Relaxed crystal structures

EuZrSe3 (Pnma), relaxed in r2SCAN:
{"group": "Pnma", "cell": {"a": 8.947, "b": 3.961, "c": 14.3}, "sites": [["Eu", "4c", 0.0576, 0.25, 0.1789], ["Zr", "4c", 0.3263, 0.25, 0.9459], ["Se", "4c", 0.206, 0.25, 0.7806], ["Se", "4c", 0.3428, 0.25, 0.5189], ["Se", "4c", 0.486, 0.25, 0.1092]]}

CaEuZr2O6 (Pmc21), relaxed in r2SCAN:
{"group": "Pmc2_1", "cell": {"a": 8.093, "b": 5.659, "c": 5.81}, "sites": [["Eu", "2a", 0, 0.765, 0.54], ["Ca", "2b", 0.5, 0.7411, 0.4423], ["Zr", "4c", 0.2542, 0.7492, -0.009], ["O", "2a", 0, 0.661, 0.9676], ["O", "2b", 0.5, 0.856, 0.0332], ["O", "4c", 0.2033, 0.9539, 0.2852], ["O", "4c", 0.3071, 0.5501, 0.6926]]}
